Crystal record: TaNbInSi (P-3m1)

This crystal was modelled from HfNbInC (P-3m1; itself a constructed crystal) by replacing Hf by Ta, then replacing C by Si.

How was it computed?
Our DFT code relaxed the cell in PBEsol, with our DFT code's soft PAW datasets, plane waves to 420 eV, Gaussian smearing of 0.1 eV. A copy was also relaxed with the machine-learned potential MACE-MPA-0 and r2SCAN (our DFT code).

Computing times, on virtual CPUs of a shared AMD EPYC server
Method | k-points | One run
PBEsol (our DFT code) | 14×14×3 | 50 s on 1 CPU
MGGAC (VASP) | 14×14×3 | not given
r2SCAN (our DFT code) | 14×14×3 | 59 s on 1 CPU
MACE-MPA-0 | n/a | under 1 s on 1 CPU
One run is the wall time to compute the 8-atom cell from scratch, at fixed geometry with those k-points, plus any analysis of its bands, orbitals and charges, which differs between methods.

The density of states is a broadened average over interpolated bands, and can be 20% or more from the value at the Fermi level itself.

What does the calculation predict?
Formation energy (eV/atom): PBEsol gives −0.014, MACE-MPA-0 gives 0.022, r2SCAN gives −0.028
Volume per atom (Å³): PBEsol gives 18.76, MACE-MPA-0 gives 19.13, r2SCAN gives 19.17
Bulk modulus (GPa): PBEsol gives 132, MACE-MPA-0 gives 123, r2SCAN gives 128
Density of states at E_F (states/eV per atom): PBEsol gives 0.59, r2SCAN gives 0.58
Shear modulus (GPa): PBEsol gives 60, MACE-MPA-0 gives 44, r2SCAN gives 60

It has no band gap in PBEsol, and the states at the Fermi level are mainly Nb d and Ta d.

What is known of its stability?
At 0 K, PBEsol finds no imaginary vibration at the zone centre, though MACE-MPA-0 finds a vibration that is very soft or unstable.

Where are the atoms?
{"space_group": "P-3m1 (No. 164)", "abc_angstrom": [3.518, 3.518, 14.005], "angles": [90, 90, 120], "sites": [["Si", "1a", 0, 0, 0], ["Si", "1b", 0, 0, 0.5], ["Nb", "2d", 0.3333, 0.6667, 0.4011], ["In", "2d", 0.6667, 0.3333, 0.2504], ["Ta", "2d", 0.3333, 0.6667, 0.0984]]}